Relaxed structures from a DFT study of an O vacancy near the interface of Si4O5N2 on Si(001)

They can include metastable forms and reference structures, such as a clean host or a free molecule. Learned potentials proposed many of the starting structures, and made any amorphous part.

A periodic cell (H12N44O107Si308, charge -1, net moment 1 μB), relaxed in HSE06:
471
Lattice="11.5491 11.5491 0 -11.5491 11.5491 0 -0.5436 -0.5228 28.8671" pbc="T T T"
O -0.631 7.277 0.153
O -0.64 18.85 0.166
O -11.158 11.346 0.327
O -8.248 11.312 0.347
O 0.389 11.353 0.346
O 3.301 11.318 0.357
Si 10.3 11.421 0.516
Si -2.24 3.831 0.569
O 5.149 6.032 0.612
Si -6.606 11.247 0.63
Si 4.942 11.25 0.645
Si -1.252 11.394 0.556
Si -2.257 15.38 0.583
O 5.15 17.576 0.62
Si 2.195 3.565 0.651
Si -6.973 7.537 0.677
Si 4.574 7.54 0.68
Si 2.218 15.127 0.718
Si -6.371 14.841 0.821
Si 5.191 14.84 0.849
Si -2.069 7.442 0.995
Si 2.275 7.584 1.042
Si -2.08 18.998 1.007
Si -9.705 11.348 1.138
Si 2.279 19.13 1.051
Si 1.845 11.352 1.152
Si -1.984 13.33 1.833
Si 9.568 13.335 1.827
O -5.983 8.075 1.852
O 5.56 8.073 1.86
Si 1.798 5.519 2.038
Si -1.987 9.557 1.996
Si 9.553 9.577 1.972
Si -6.082 16.783 2.048
Si -6.066 13.011 2.129
Si 5.487 13.006 2.148
Si 5.473 16.789 2.061
Si 1.808 17.08 2.075
Si -2.161 5.512 2.223
Si -9.705 13.379 2.234
Si -2.171 17.063 2.232
Si -6.01 9.663 2.298
Si 5.535 9.662 2.307
Si 1.851 13.374 2.266
Si 1.818 9.419 2.402
Si 1.817 20.971 2.399
Si -3.968 13.263 3.266
Si 7.588 13.263 3.271
Si -0.188 1.853 3.417
Si -4.145 5.597 3.422
Si -0.145 5.551 3.433
Si -3.932 9.642 3.406
Si 7.62 9.646 3.401
Si -0.191 13.4 3.427
Si -4.158 17.145 3.425
Si -0.151 17.101 3.443
Si 3.65 5.553 3.517
Si -0.203 9.44 3.542
Si 3.662 17.11 3.538
Si -0.213 20.997 3.526
Si -7.848 13.267 3.631
Si -7.856 9.56 3.749
Si 3.709 13.262 3.655
Si 3.692 9.558 3.756
Si -4.046 7.599 4.714
Si 7.5 7.601 4.711
Si -4.051 15.188 4.737
Si 7.504 15.19 4.736
Si -0.188 7.481 4.826
Si -0.182 11.439 4.796
Si 11.365 11.442 4.788
Si -3.967 11.479 4.825
Si 7.587 11.477 4.827
Si -0.197 19.04 4.821
Si -0.17 3.695 4.862
Si 3.701 7.503 4.883
Si -7.847 15.225 4.918
Si -0.175 15.242 4.868
Si 3.706 15.226 4.931
Si 3.704 19.062 4.892
Si -7.906 11.444 5.055
Si 3.65 11.437 5.07
Si -2.139 7.518 6.143
Si -2.143 19.071 6.143
Si -2.131 3.687 6.164
Si 1.747 3.673 6.233
Si -5.903 7.546 6.193
Si 1.74 7.517 6.193
Si 5.644 7.544 6.189
Si -5.892 11.421 6.226
Si -2.072 11.434 6.196
Si 5.667 11.415 6.231
Si 9.481 11.435 6.198
Si -5.902 15.209 6.214
Si -2.138 15.239 6.166
Si 1.744 15.216 6.235
Si 5.655 15.213 6.217
Si 1.733 19.072 6.189
Si -9.881 11.426 6.253
Si 1.672 11.423 6.262
Si -2.127 5.612 7.54
Si -2.101 9.467 7.509
Si 1.716 9.459 7.535
Si 9.446 9.469 7.512
Si -5.895 17.16 7.548
Si -2.131 17.167 7.543
Si 1.707 21.013 7.532
Si 1.718 1.773 7.607
Si 1.75 5.611 7.579
Si -5.929 9.474 7.551
Si 5.625 9.468 7.556
Si -5.928 13.31 7.597
Si -2.095 13.333 7.571
Si 1.728 13.32 7.615
Si 5.639 13.31 7.592
Si 9.457 13.332 7.576
Si 1.737 17.158 7.569
Si 5.65 17.162 7.553
Si -4.013 5.611 8.944
Si -0.191 5.613 8.92
Si 3.707 5.611 8.906
Si -7.902 9.482 8.86
Si -4.008 9.477 8.903
Si -0.185 9.469 8.897
Si 3.656 9.477 8.867
Si 7.543 9.477 8.914
Si -7.882 13.302 8.915
Si -4.013 13.299 8.938
Si 3.693 13.299 8.909
Si 7.542 13.298 8.948
Si -4.015 17.168 8.949
Si -0.196 17.167 8.923
Si 3.686 17.154 8.895
Si -0.19 21.023 8.902
Si -0.182 1.769 8.96
Si -0.184 13.317 8.953
Si -7.912 7.563 10.217
Si 3.676 7.567 10.24
Si -4.023 3.67 10.28
Si -0.171 3.683 10.296
Si -4.016 7.564 10.263
Si -0.166 7.567 10.258
Si 7.533 7.569 10.282
Si -11.724 11.375 10.31
Si -7.904 11.376 10.261
Si -4.025 11.378 10.306
Si -0.169 11.374 10.299
Si 3.678 11.377 10.256
Si 7.53 11.376 10.321
Si -7.874 15.22 10.268
Si -4.027 15.219 10.272
Si -0.173 15.231 10.289
Si 3.691 15.214 10.26
Si -0.178 19.123 10.268
Si -5.994 7.604 11.548
Si -2.106 3.63 11.616
Si 1.765 7.528 11.626
Si -2.081 7.586 11.606
Si 5.587 7.641 11.612
Si -5.999 11.382 11.622
Si 1.788 11.386 11.646
Si -5.952 15.215 11.62
Si -2.109 15.178 11.609
Si 1.773 15.196 11.628
Si 5.602 15.219 11.633
Si -2.086 19.14 11.628
Si 1.743 19.097 11.642
Si 1.764 3.666 11.653
Si -9.787 11.37 11.681
Si -2.09 11.371 11.663
Si 5.567 11.37 11.653
Si 9.46 11.381 11.683
Si -2.057 5.603 12.83
Si -5.985 5.68 12.85
Si 5.546 5.67 12.844
Si -2.057 17.144 12.836
Si 1.766 17.127 12.95
Si 1.732 5.594 12.997
Si -6.009 9.472 12.99
Si -2.102 9.467 13.045
Si 1.861 9.455 12.989
Si -5.986 13.287 13.002
Si -2.102 13.287 13.034
Si 1.746 13.292 13.049
Si 5.56 13.283 13.008
Si -2.103 1.747 13.053
Si -9.76 9.45 13.072
Si 5.619 9.509 13.11
Si 9.444 9.478 13.073
Si -9.804 13.297 13.053
Si -4.002 5.732 14.047
Si -4.022 17.269 14.037
Si -0.197 16.979 14.241
Si -0.251 5.463 14.296
Si 3.703 5.661 14.303
Si -0.068 9.424 14.277
Si 3.707 17.213 14.288
Si -0.18 1.728 14.435
Si -4.112 9.486 14.351
Si -4.063 13.212 14.354
Si -0.189 13.241 14.428
Si 7.473 13.24 14.364
Si -7.873 13.357 14.426
Si 3.668 13.355 14.43
Si -0.161 20.96 14.397
Si -7.842 9.441 14.498
Si 3.712 9.451 14.518
Si 7.553 9.594 14.515
Si -4.198 3.813 15.269
Si -4.178 15.345 15.286
Si -0.115 7.436 15.503
Si -0.113 18.898 15.53
Si -3.955 7.499 15.573
Si -4.008 19.049 15.571
Si 3.62 3.803 15.744
Si -0.204 11.262 15.74
Si 3.633 15.359 15.732
Si -0.305 3.626 15.846
Si -7.775 7.457 15.849
Si -11.752 11.322 15.789
Si -7.828 11.436 15.796
Si 3.681 11.446 15.818
Si -0.231 15.151 15.821
Si 3.752 7.456 15.864
Si -4.05 11.325 15.871
Si 7.596 11.511 16.049
Si -1.988 8.079 16.71
Si -2.519 3.833 16.803
Si -2.433 15.355 16.755
Si -5.885 15.947 16.784
Si 5.657 15.991 16.77
Si -2.057 18.585 16.768
Si -5.716 6.796 16.934
Si 5.8 6.758 16.941
Si 1.685 6.911 16.911
Si -2.089 10.465 16.928
Si 1.721 18.424 16.909
Si 1.685 4.389 17.027
Si -9.816 11.738 16.993
Si 1.676 11.741 17.032
H -9.822 13.238 16.975
H 1.641 13.24 16.981
Si 1.734 15.92 17.05
Si -5.984 11.466 17.291
Si 5.537 11.499 17.305
N -2.249 16.933 17.427
N -2.378 5.322 17.455
Si 9.657 11.506 17.457
O 8.225 14.13 17.672
O -3.135 14.197 17.772
O 1.399 7.884 18.213
O -6.207 10.092 18.211
O 5.317 10.107 18.204
O 1.416 19.383 18.218
O -5.409 15.437 18.308
O 6.04 15.468 18.31
N -1.81 7.795 18.416
O 9.468 10.214 18.425
N -5.849 12.854 18.407
N 5.614 12.87 18.431
N -1.804 19.161 18.402
O -1.311 1.092 18.524
O 1.983 3.718 18.504
O -5.277 7.041 18.496
O 6.307 6.955 18.497
O 2.018 15.274 18.545
O -2.06 10.451 18.604
Si -4.561 14.075 18.578
Si 6.877 14.102 18.569
Si -1.893 6.105 18.79
Si -1.857 17.541 18.956
Si -9.705 11.524 19.33
O -0.437 5.609 19.39
Si 1.824 11.534 19.379
Si -2.166 20.481 19.4
Si -2.186 9.064 19.493
O -0.422 17.002 19.48
O -8.13 8.687 19.593
O 3.396 8.696 19.6
Si -7.13 9.966 19.561
Si 4.407 9.961 19.562
N -7.988 11.479 19.585
N 3.538 11.464 19.628
Si 1.788 8.411 19.685
Si 1.815 19.939 19.674
Si -6.994 12.897 19.756
Si 4.536 12.871 19.806
N 1.041 1.507 19.919
Si -4.404 7.137 19.865
Si -4.408 18.617 19.884
Si -0.682 1.321 20.017
Si 1.906 3.07 19.987
N 7.8 8.673 20.016
N -3.783 8.756 20.033
N -10.358 10.01 20.02
N 1.098 13.09 20.019
Si 1.974 14.64 20.039
N -3.039 6.064 20.087
N 1.16 10.029 20.055
O -4.071 13.832 20.093
O 7.384 13.865 20.08
N -3.064 17.479 20.143
Si -0.638 13.029 20.209
N -8.077 14.099 20.532
N 3.524 14.109 20.589
O 1.344 7.153 20.677
O 1.342 18.686 20.678
O -1.165 20.582 20.726
Si 0.407 5.763 20.753
O -1.215 9.131 20.837
O 5.415 9.729 20.803
O -6.166 9.781 20.84
O 7.567 11.26 20.813
Si 0.447 17.281 20.824
O -1.4 2.49 20.882
O 1.283 4.339 20.895
H 6.139 6.848 20.929
H -5.403 6.904 20.916
O -3.983 11.273 20.948
O 10.623 11.547 20.905
O -0.896 11.645 21.005
O 1.366 15.9 20.969
Si -4.568 9.781 21.125
Si 7.015 9.761 21.065
Si -0.097 10.26 21.211
Si 7.048 12.749 21.221
O -1.294 14.163 21.184
Si -0.09 21.746 21.153
N -6.177 12.777 21.308
Si -4.492 12.775 21.263
N 5.371 12.7 21.352
Si -2.534 5.703 21.664
Si -2.539 17.235 21.754
N -0.806 5.913 22.004
Si -7.674 13.194 22.036
N -0.798 17.439 22.044
O -2.902 4.196 22.142
H -8.639 12.092 22.055
H 2.903 12.108 22.105
Si 3.898 13.183 22.088
Si -2.3 2.708 22.233
O -2.978 15.78 22.306
O 7.987 13.247 22.436
Si -2.343 14.305 22.422
O -3.609 13.292 22.512
O -3.468 6.687 22.565
O -4.292 9.259 22.644
O 7.298 9.303 22.607
O -10.995 10.353 22.647
O -3.441 18.311 22.559
O 0.582 10.386 22.688
Si -4.35 7.793 23.32
Si 7.22 7.857 23.327
O -5.934 7.394 23.381
O 5.636 7.458 23.382
O -1.408 2.479 23.557
O -7.596 13.603 23.618
H 1.308 4.825 23.679
Si -0.605 6.179 23.695
O 3.97 13.61 23.663
H 1.259 16.306 23.742
Si -0.59 17.736 23.731
O -1.523 14.083 23.779
O -0.759 7.76 24.08
Si -10.547 10.898 24.134
O -0.744 19.319 24.083
Si 0.998 10.914 24.181
H -4.492 4.385 24.344
N 0.839 5.471 24.297
O -9.049 11.511 24.345
H -4.479 15.976 24.331
N 0.848 17.018 24.329
O -1.908 5.549 24.45
O -8.332 8.08 24.351
O 3.225 8.106 24.354
O 2.49 11.533 24.4
O -1.908 17.128 24.47
O 0.027 0.556 24.567
O 0.003 12.111 24.603
Si -6.854 7.5 24.704
Si 4.706 7.532 24.702
Si -1.075 1.677 24.914
N -3.743 7.741 24.924
Si -7.966 12.603 24.888
Si 3.582 12.617 24.932
N -3.729 19.33 24.932
Si -1.08 13.215 25.049
N 0.872 9.502 25.143
N 0.879 21.054 25.124
N -4.442 4.948 25.179
N -4.439 16.531 25.174
Si -3.171 6.09 25.308
Si -3.173 17.672 25.322
O -6.951 6.023 25.4
O 4.608 6.046 25.382
Si -0.646 8.757 25.355
O -6.649 11.813 25.41
O 4.9 11.827 25.445
Si -0.641 20.323 25.356
Si -9.362 8.507 25.549
O -1.774 9.902 25.48
O 9.784 9.923 25.463
Si 2.186 8.506 25.555
O 9.208 12.475 25.596
O -2.323 12.457 25.748
N -6.189 8.615 25.833
N 5.368 8.635 25.844
Si 1.335 5.549 25.946
O -0.536 2.763 25.972
Si -4.508 8.826 26.038
N -4.291 10.549 26.043
Si 1.338 17.105 25.981
Si 7.047 8.851 26.056
N 7.265 10.57 26.051
O -8.5 13.52 26.11
O -0.473 14.284 26.077
Si -5.81 5.147 26.184
O 1.802 7.074 26.211
O 3.039 13.531 26.15
Si -5.811 16.712 26.175
O 1.794 18.635 26.225
Si -2.662 10.984 26.312
Si 8.897 11.033 26.259
O 2.471 4.476 26.376
O 2.467 16.034 26.426
O -0.653 7.906 26.724
O -8.601 9.375 26.665
O 2.946 9.37 26.678
Si -5.641 11.466 26.65
Si 5.916 11.476 26.675
O -0.658 19.474 26.727
N -6.451 15.241 26.797
N 5.096 15.233 26.822
N -2.679 6.164 26.934
N -2.683 17.737 26.945
N -0.005 5.245 26.991
Si -8.147 14.851 27
Si 3.402 14.857 27.042
N -0.006 16.812 27.023
Si -7.109 9.098 27.186
Si 4.441 9.106 27.196
Si -0.403 3.606 27.335
O -5.099 12.849 27.297
O 6.466 12.853 27.325
O -5.247 6.028 27.436
Si -1.089 6.504 27.416
Si -0.389 15.179 27.405
O -5.251 17.589 27.432
Si -1.094 18.076 27.43
O -4.106 8.378 27.553
O 7.441 8.394 27.57
Si -3.914 6.798 27.943
N -6.467 10.539 27.885
N 5.085 10.544 27.901
O -2.36 10.931 27.905
O 9.228 11.036 27.851
Si -5.486 14.303 27.929
Si 6.069 14.307 27.952
Si -3.923 18.36 27.955
O 0.707 2.841 28.212
O -7.19 7.896 28.245
O -1.677 3.577 28.296
O 4.368 7.903 28.253
O 0.7 14.425 28.307
O -1.689 15.165 28.326
O -4.126 3.432 28.513
H 1.218 7.292 28.549
O -4.131 14.963 28.507
H 1.216 18.824 28.559
N -8.368 14.549 28.717
N 3.189 14.55 28.755

A periodic cell (H12N44O107Si308, charge -2), relaxed in HSE06:
471
Lattice="11.5491 11.5491 0 -11.5491 11.5491 0 -0.5436 -0.5228 28.8671" pbc="T T T"
O -0.628 7.286 0.146
O -0.641 18.857 0.17
O -11.159 11.346 0.327
O -8.249 11.312 0.347
O 0.386 11.352 0.342
O 3.299 11.315 0.353
Si -1.255 11.399 0.543
Si 10.297 11.422 0.513
Si 2.2 3.568 0.649
Si -2.238 3.832 0.567
O 5.149 6.032 0.612
Si -6.607 11.246 0.628
Si 4.941 11.247 0.637
Si -2.258 15.385 0.594
O 5.148 17.576 0.62
Si -6.975 7.536 0.677
Si 4.573 7.541 0.675
Si 2.213 15.122 0.698
Si -6.364 14.845 0.82
Si 5.192 14.839 0.844
Si -2.066 7.444 0.988
Si 2.274 7.584 1.04
Si -2.084 18.999 1.006
Si 2.276 19.131 1.049
Si -9.706 11.348 1.138
Si 1.842 11.351 1.147
Si -1.987 13.33 1.832
Si 9.568 13.336 1.825
O -5.987 8.074 1.853
O 5.561 8.075 1.853
Si 1.798 5.52 2.038
Si -1.99 9.56 1.989
Si 9.55 9.578 1.972
Si -6.083 16.786 2.05
Si -6.066 13.012 2.126
Si 5.486 13.004 2.143
Si 5.471 16.787 2.06
Si 1.802 17.075 2.064
Si -2.162 5.515 2.219
Si -9.705 13.38 2.232
Si -2.181 17.069 2.24
Si -6.013 9.663 2.298
Si 5.533 9.663 2.304
Si 1.847 13.375 2.257
Si 1.816 9.419 2.399
Si 1.815 20.97 2.398
Si -3.97 13.263 3.267
Si 7.586 13.263 3.268
Si -0.188 1.854 3.416
Si -4.147 5.598 3.42
Si -0.147 5.551 3.432
Si -3.933 9.642 3.404
Si 7.616 9.648 3.402
Si -0.193 13.399 3.424
Si -0.154 17.101 3.441
Si -4.164 17.15 3.433
Si 3.648 5.554 3.518
Si -0.207 9.442 3.537
Si 3.655 17.108 3.533
Si -0.215 20.998 3.525
Si -7.848 13.268 3.63
Si 3.706 13.262 3.648
Si -7.858 9.56 3.75
Si 3.689 9.558 3.754
Si -4.048 7.599 4.713
Si 7.496 7.605 4.716
Si -4.054 15.188 4.739
Si 7.502 15.191 4.735
Si -0.191 7.483 4.824
Si -0.184 11.44 4.795
Si 11.363 11.443 4.788
Si -3.969 11.478 4.825
Si 7.585 11.479 4.827
Si -0.199 19.04 4.82
Si -0.172 3.696 4.861
Si 3.699 7.505 4.884
Si -7.849 15.225 4.919
Si -0.177 15.241 4.866
Si 3.703 15.225 4.928
Si 3.7 19.059 4.889
Si -7.907 11.445 5.055
Si 3.647 11.438 5.067
Si -2.141 7.519 6.143
Si -2.145 19.072 6.144
Si -2.134 3.687 6.164
Si 1.745 3.673 6.233
Si -5.906 7.545 6.192
Si 1.737 7.519 6.193
Si 5.64 7.547 6.193
Si -5.894 11.421 6.227
Si -2.074 11.434 6.197
Si 5.663 11.416 6.231
Si 9.479 11.436 6.199
Si -5.905 15.209 6.217
Si -2.139 15.239 6.167
Si 1.741 15.215 6.234
Si 5.652 15.213 6.216
Si 1.731 19.071 6.19
Si -9.882 11.426 6.254
Si 1.67 11.423 6.262
Si -2.129 5.612 7.541
Si -2.103 9.468 7.511
Si 1.713 9.46 7.537
Si 9.444 9.469 7.514
Si -2.133 17.166 7.545
Si 1.706 21.013 7.532
Si 1.716 1.774 7.608
Si 1.747 5.612 7.579
Si -5.932 9.473 7.552
Si 5.621 9.471 7.559
Si -5.93 13.31 7.6
Si -2.097 13.333 7.573
Si 1.726 13.319 7.617
Si 5.636 13.311 7.593
Si 9.455 13.333 7.578
Si -5.897 17.16 7.551
Si 1.734 17.156 7.569
Si 5.647 17.162 7.554
Si -4.015 5.611 8.946
Si -0.193 5.614 8.922
Si 3.704 5.613 8.908
Si -7.904 9.481 8.862
Si -4.011 9.477 8.906
Si -0.188 9.472 8.9
Si 3.652 9.48 8.871
Si 7.541 9.477 8.917
Si -7.885 13.302 8.918
Si -4.015 13.299 8.942
Si 3.69 13.298 8.912
Si -0.198 17.165 8.925
Si 3.684 17.152 8.897
Si -0.192 21.022 8.904
Si -0.185 1.769 8.962
Si -0.186 13.316 8.957
Si 7.539 13.298 8.951
Si -4.018 17.168 8.952
Si -7.915 7.561 10.219
Si 3.672 7.57 10.243
Si -4.026 3.67 10.284
Si -0.173 3.684 10.298
Si -4.018 7.564 10.267
Si -0.17 7.569 10.261
Si 7.532 7.569 10.287
Si -11.726 11.374 10.312
Si -7.906 11.375 10.263
Si -4.026 11.379 10.311
Si -0.171 11.375 10.305
Si 3.674 11.377 10.263
Si 7.527 11.377 10.326
Si -7.877 15.221 10.269
Si -4.028 15.22 10.277
Si -0.174 15.23 10.294
Si 3.688 15.213 10.265
Si -0.179 19.121 10.27
Si -2.107 3.632 11.62
Si 1.762 7.533 11.63
Si -5.998 7.601 11.55
Si -2.083 7.59 11.611
Si 5.584 7.643 11.615
Si -6.002 11.382 11.625
Si -5.956 15.217 11.622
Si -2.111 15.177 11.615
Si 1.771 15.193 11.636
Si 5.6 15.217 11.638
Si -2.086 19.136 11.632
Si 1.741 19.091 11.646
Si 1.761 3.668 11.656
Si -9.789 11.367 11.683
Si -2.092 11.372 11.671
Si 1.785 11.388 11.655
Si 5.565 11.37 11.66
Si 9.459 11.379 11.686
Si -2.058 5.605 12.835
Si 5.541 5.673 12.846
Si -2.053 17.142 12.845
Si -5.989 5.678 12.855
Si 1.727 5.599 12.999
Si -6.013 9.469 12.992
Si 1.857 9.456 12.999
Si -5.989 13.289 13.003
Si -2.101 13.288 13.044
Si 5.555 13.283 13.016
Si 1.762 17.123 12.958
Si -2.105 1.746 13.055
Si -9.763 9.445 13.075
Si -2.102 9.469 13.055
Si 5.614 9.509 13.118
Si 9.443 9.475 13.077
Si -9.806 13.296 13.053
Si 1.743 13.291 13.063
Si -4.005 5.732 14.05
Si -4.025 17.269 14.036
Si -0.252 5.469 14.303
Si 3.697 5.669 14.305
Si -0.069 9.435 14.293
Si -0.196 16.958 14.257
Si 3.704 17.207 14.295
Si -0.181 1.727 14.437
Si -4.118 9.488 14.354
Si -4.068 13.22 14.356
Si -0.191 13.238 14.446
Si 7.472 13.237 14.367
Si -7.878 13.357 14.427
Si 3.666 13.35 14.444
Si -0.163 20.951 14.403
Si -7.846 9.435 14.501
Si 3.708 9.459 14.53
Si 7.553 9.59 14.519
Si -4.197 3.812 15.269
Si -4.172 15.352 15.292
Si -0.118 7.442 15.512
Si -0.114 18.886 15.534
Si -3.955 7.499 15.577
Si -4.006 19.044 15.574
Si 3.612 3.809 15.739
Si 3.629 15.356 15.745
Si -0.303 3.628 15.847
Si -11.753 11.319 15.789
Si -0.201 11.27 15.767
Si -7.833 11.433 15.795
Si 3.662 11.448 15.841
Si -7.781 7.45 15.855
Si 3.747 7.461 15.872
Si -4.058 11.331 15.868
Si -0.231 15.133 15.856
Si 7.592 11.508 16.053
Si -1.992 8.097 16.715
Si -2.515 3.83 16.801
Si -2.429 15.334 16.769
Si -5.896 15.951 16.776
Si 5.659 15.984 16.774
Si -2.057 18.568 16.774
Si -5.718 6.79 16.934
Si 5.798 6.76 16.943
Si 1.679 6.924 16.928
Si -2.1 10.484 16.931
Si 1.716 18.412 16.919
Si 1.684 4.396 17.032
Si -9.819 11.735 16.995
H -9.826 13.235 16.973
H 1.647 13.254 16.962
Si 1.662 11.758 17.078
Si 1.736 15.906 17.085
Si -5.992 11.463 17.292
Si 5.533 11.496 17.311
N -2.245 16.92 17.435
N -2.374 5.317 17.454
Si 9.656 11.5 17.459
O 8.235 14.122 17.665
O -3.207 14.187 17.727
O 1.394 7.898 18.226
O -6.214 10.09 18.211
O 5.327 10.1 18.205
O 1.409 19.385 18.218
O -5.454 15.439 18.304
O 6.059 15.464 18.31
N -1.821 7.797 18.418
O 9.473 10.204 18.422
N -5.875 12.851 18.403
N 5.63 12.865 18.434
N -1.799 19.149 18.403
O -1.31 1.084 18.526
O 1.986 3.713 18.503
O 6.316 6.943 18.496
O -5.282 7.033 18.496
O -2.131 10.438 18.591
Si -4.597 14.079 18.57
Si 6.89 14.093 18.569
O 2.046 15.286 18.573
Si -1.893 6.108 18.787
Si -1.841 17.527 18.963
Si -9.705 11.52 19.333
O -0.435 5.615 19.386
Si 1.83 11.58 19.434
Si -2.162 20.47 19.398
Si -2.202 9.069 19.498
O -0.399 17.011 19.48
O -8.134 8.682 19.587
O 3.4 8.697 19.601
Si -7.135 9.96 19.563
Si 4.41 9.963 19.564
N -7.993 11.472 19.595
N 3.56 11.467 19.63
Si 1.784 8.438 19.701
Si 1.811 19.933 19.677
Si -6.998 12.889 19.765
Si 4.553 12.872 19.815
N 1.043 1.505 19.918
Si -4.41 7.124 19.868
Si -0.717 13.085 19.882
Si -4.395 18.602 19.883
Si -0.678 1.319 20.018
Si 1.908 3.07 19.989
N -3.795 8.738 20.046
N 7.806 8.661 20.013
N -10.359 10.008 20.022
N -3.04 6.053 20.083
N 1.175 10.045 20.078
N 1.148 13.089 20.061
O -4.113 13.853 20.084
O 7.411 13.852 20.076
Si 1.984 14.609 20.066
N -3.052 17.468 20.146
N -8.078 14.097 20.538
N 3.57 14.125 20.602
Si 0.411 5.772 20.747
O 1.347 7.156 20.679
O 1.348 18.688 20.685
O -1.165 20.581 20.727
O -1.225 9.169 20.826
O 5.425 9.719 20.802
O -6.177 9.767 20.845
O 7.587 11.245 20.813
Si 0.467 17.265 20.829
O -1.387 2.494 20.882
O 1.284 4.343 20.891
H 6.151 6.834 20.929
H -5.41 6.872 20.914
O -4.004 11.267 20.921
O 10.626 11.549 20.91
O -0.899 11.709 20.856
O 1.398 15.907 20.984
Si -4.577 9.778 21.123
Si 7.023 9.75 21.061
O -1.274 14.166 21.1
Si -0.134 10.354 21.168
Si 7.068 12.736 21.218
Si -0.091 21.744 21.153
N -6.176 12.77 21.316
Si -4.482 12.777 21.253
N 5.398 12.688 21.36
Si -2.533 5.699 21.66
Si -2.527 17.204 21.755
N -0.805 5.91 21.999
Si -7.668 13.193 22.041
N -0.786 17.437 22.045
O -2.899 4.192 22.145
H -8.641 12.097 22.066
H 2.94 12.107 22.11
Si 3.924 13.188 22.088
Si -2.29 2.707 22.23
Si -2.276 14.274 22.341
O -2.948 15.755 22.311
O 8.008 13.235 22.434
O -3.57 13.278 22.48
O -3.466 6.684 22.565
O -4.3 9.263 22.647
O 7.312 9.287 22.602
O -3.429 18.285 22.567
O -10.996 10.354 22.65
O 0.508 10.463 22.68
Si -4.349 7.794 23.314
Si 7.233 7.839 23.319
O -5.932 7.39 23.381
O 5.647 7.446 23.377
O -1.398 2.483 23.558
O -7.595 13.606 23.625
H 1.323 4.841 23.666
Si -0.606 6.176 23.688
O 3.992 13.615 23.668
O -1.48 14.054 23.728
H 1.265 16.304 23.744
Si -0.583 17.731 23.727
O -0.768 7.754 24.077
Si -10.547 10.898 24.134
O -0.738 19.316 24.085
Si 0.983 10.936 24.163
H -4.489 4.384 24.342
N 0.839 5.468 24.293
O 3.234 8.099 24.341
H -4.441 15.943 24.348
N 0.857 17.018 24.331
O -1.905 5.542 24.448
O -8.33 8.08 24.352
O -9.049 11.512 24.35
O 2.489 11.536 24.383
O -1.891 17.124 24.483
O 0.029 0.556 24.574
Si -6.852 7.498 24.702
Si 4.713 7.525 24.693
O 0.024 12.12 24.69
Si -1.074 1.678 24.914
N -3.742 7.739 24.921
Si -7.966 12.604 24.889
Si 3.582 12.614 24.92
N -3.724 19.322 24.931
Si -1.092 13.225 25.03
N 0.877 9.5 25.108
N 0.881 21.055 25.126
N -4.439 4.947 25.178
N -4.427 16.522 25.175
Si -3.167 6.09 25.302
Si -0.641 8.762 25.339
Si -3.162 17.666 25.321
O -6.948 6.022 25.402
O 4.616 6.041 25.377
O -6.652 11.812 25.414
O 4.895 11.818 25.443
Si -0.639 20.321 25.354
Si -9.361 8.507 25.549
Si 2.189 8.51 25.531
O -1.773 9.903 25.474
O 9.786 9.922 25.461
O 9.208 12.475 25.594
O -2.346 12.463 25.718
N -6.187 8.613 25.833
N 5.371 8.629 25.839
Si 1.34 5.553 25.938
O -0.54 2.764 25.977
Si -4.505 8.825 26.034
Si 7.05 8.845 26.049
N -4.292 10.547 26.042
N 7.266 10.566 26.047
Si 1.342 17.106 25.981
O -8.499 13.521 26.113
O 3.043 13.527 26.145
O -0.544 14.316 26.077
Si -5.807 5.145 26.182
O 1.808 7.078 26.198
Si -5.802 16.708 26.168
O 1.799 18.636 26.229
Si -2.662 10.992 26.294
Si 8.897 11.031 26.254
O 2.476 4.481 26.376
O 2.472 16.036 26.427
Si -5.639 11.462 26.649
O -0.645 7.914 26.715
O -8.599 9.376 26.665
O 2.947 9.372 26.659
Si 5.913 11.471 26.668
O -0.657 19.48 26.731
N -6.445 15.239 26.795
N 5.099 15.231 26.82
N -2.673 6.167 26.928
N -2.678 17.736 26.948
N 0 5.251 26.987
Si -8.142 14.854 26.997
Si 3.404 14.853 27.033
N 0.002 16.82 27.031
Si -7.107 9.095 27.184
Si 4.438 9.103 27.184
Si -0.399 3.613 27.334
O -5.101 12.844 27.301
O 6.464 12.847 27.323
O -5.242 6.024 27.436
Si -1.084 6.514 27.407
Si -0.396 15.189 27.406
O -5.248 17.587 27.429
Si -1.09 18.08 27.433
O -4.106 8.377 27.55
O 7.442 8.393 27.566
O 9.227 11.036 27.848
Si -3.909 6.798 27.937
N -6.466 10.535 27.886
N 5.084 10.538 27.896
O -2.356 10.948 27.891
Si -5.478 14.303 27.926
Si 6.071 14.303 27.947
Si -3.921 18.359 27.95
O 0.714 2.848 28.209
O -7.19 7.894 28.245
O 4.359 7.902 28.246
O -1.668 3.586 28.303
O 0.711 14.415 28.275
O -1.659 15.198 28.381
O -4.12 3.424 28.505
H 1.222 7.291 28.545
O -4.113 14.956 28.489
H 1.216 18.832 28.558
N -8.361 14.552 28.716
N 3.191 14.547 28.75
